Relaxed structures: Fm-3m SrSe(100) on P-4m2 InGaSb2(001) [zincblende (100)]

2 cells of SrSe(100) on 2 of InGaSb2(001), with [010] along [110]; the film is strained by +0.5% and +0.5% in the plane and +0.1% along its normal. The learned potential PET-MAD placed the film on the substrate, for up to three pairs of terminations. DFT then relaxed up to 6 Å on each side of the interface, with the rest of the substrate held and the rest of the film rigid, and the same atoms of each slab alone.

The interface (8 Ga, 8 In, 16 Sb, 12 Se and 12 Sr atoms), relaxed in r2SCAN+rVV10:
56
Lattice="4.4447 4.4447 0 -4.4447 4.4447 0 0 0 56" pbc="T T F"
In -0.002 0.01 7.341
Sb -0.004 2.684 7.492
Sb -0.002 6.226 7.491
Ga -2.228 2.229 9.037
Ga 2.219 2.226 9.036
Sb 2.245 4.449 10.563
Sb -2.244 4.451 10.564
In 0 0 12.262
In 0 4.445 12.262
Sb 0 2.222 13.969
Sb 0 6.667 13.969
Ga -2.222 2.222 15.456
Ga 2.222 2.222 15.456
Sb -2.222 4.445 16.942
Sb 2.222 4.445 16.942
In 0 0 18.65
In 0 4.445 18.65
Sb 0 2.222 20.357
Sb 0 6.667 20.357
Ga -2.222 2.222 21.844
Ga 2.222 2.222 21.844
Sb -2.222 4.445 23.331
Sb 2.222 4.445 23.331
In 0 0 25.038
In 0 4.445 25.038
Sb -0.002 2.24 26.742
Sb -0.001 6.65 26.719
Ga -2.202 6.629 28.223
Ga 2.199 6.63 28.223
Sb -2.629 4.433 29.739
Sb 2.63 4.433 29.738
In 0.001 4.116 30.468
Se 0.001 2.729 32.981
Sr -2.325 4.854 33.105
Sr 2.329 4.854 33.104
Se 0.001 6.954 33.105
Sr 0.002 2.669 36.193
Se -2.255 4.855 36.194
Se 2.259 4.855 36.194
Sr 0.002 7.046 36.176
Se 0.002 2.633 39.304
Sr -2.22 4.855 39.304
Sr 2.225 4.855 39.304
Se 0.002 7.077 39.304
Sr 0.002 2.633 42.432
Se -2.22 4.855 42.432
Se 2.225 4.855 42.432
Sr 0.002 7.077 42.432
Se 0.003 2.636 45.538
Se 0.003 7.081 45.538
Sr -2.215 4.86 45.564
Sr 2.23 4.86 45.564
Sr 0.004 2.636 48.594
Sr 0.004 7.081 48.594
Se -2.22 4.859 48.676
Se 2.225 4.859 48.676

The strained slab of Fm-3m SrSe(100) alone (12 Se and 12 Sr atoms), relaxed in r2SCAN+rVV10:
24
Lattice="4.4447 4.4447 0 -4.4447 4.4447 0 0 0 28.8" pbc="T T F"
Se 0.004 2.633 6.593
Se 0.004 7.078 6.593
Sr -2.218 4.855 6.674
Sr 2.227 4.855 6.674
Sr 0.004 2.631 9.704
Se -2.22 4.855 9.73
Se 2.225 4.855 9.73
Sr 0.004 7.076 9.704
Se 0.003 2.63 12.835
Sr -2.219 4.852 12.835
Sr 2.225 4.852 12.835
Se 0.003 7.074 12.835
Sr 0.003 2.63 15.963
Se -2.219 4.852 15.963
Se 2.225 4.852 15.963
Sr 0.003 7.074 15.963
Se 0.004 2.633 19.069
Sr -2.214 4.857 19.095
Sr 2.231 4.857 19.095
Se 0.004 7.078 19.069
Sr 0.005 2.633 22.126
Sr 0.005 7.078 22.126
Se -2.219 4.856 22.207
Se 2.226 4.856 22.207

The interface (8 Ga, 8 In, 16 Sb, 12 Se and 12 Sr atoms), relaxed in r2SCAN+rVV10:
56
Lattice="4.4447 4.4447 0 -4.4447 4.4447 0 0 0 56" pbc="T T F"
Ga 2.224 2.224 7.236
Sb -2.216 4.168 7.243
Sb 2.224 4.727 7.247
In 0.003 0.003 9.029
In 0 4.449 9.032
Sb 0.005 2.225 10.764
Sb -0.005 6.671 10.764
Ga -2.222 2.222 12.232
Ga 2.222 2.222 12.232
Sb -2.222 4.445 13.718
Sb 2.222 4.445 13.718
In 0 0 15.426
In 0 4.445 15.426
Sb 0 2.222 17.133
Sb 0 6.667 17.133
Ga -2.222 2.222 18.62
Ga 2.222 2.222 18.62
Sb -2.222 4.445 20.106
Sb 2.222 4.445 20.106
In 0 0 21.814
In 0 4.445 21.814
Sb 0 2.222 23.521
Sb 0 6.667 23.521
Ga -2.222 2.222 25.008
Ga 2.222 2.222 25.008
Sb -2.216 4.441 26.467
Sb 2.227 4.449 26.499
In -0.019 4.359 28.185
In 0.032 8.801 28.183
Sb 0.274 2.164 29.927
Sb -0.255 6.61 29.931
Ga 2.234 6.307 30.584
Se 2.241 5.298 33.011
Sr 0.081 3.02 33.183
Sr -0.039 7.468 33.186
Se -2.202 5.156 33.275
Se 0.046 3.018 36.292
Sr -2.199 5.223 36.291
Sr 2.245 5.266 36.294
Se -0.001 7.463 36.292
Sr 0.023 3.017 39.407
Se -2.199 5.239 39.407
Se 2.246 5.239 39.407
Sr 0.023 7.462 39.407
Se 0.023 3.017 42.535
Sr -2.199 5.239 42.535
Sr 2.246 5.239 42.535
Se 0.023 7.462 42.535
Se -2.198 5.243 45.641
Se 2.246 5.243 45.641
Sr 0.029 3.022 45.667
Sr 0.029 7.466 45.667
Sr -2.197 5.243 48.697
Sr 2.247 5.243 48.697
Se 0.024 3.021 48.779
Se 0.024 7.466 48.779
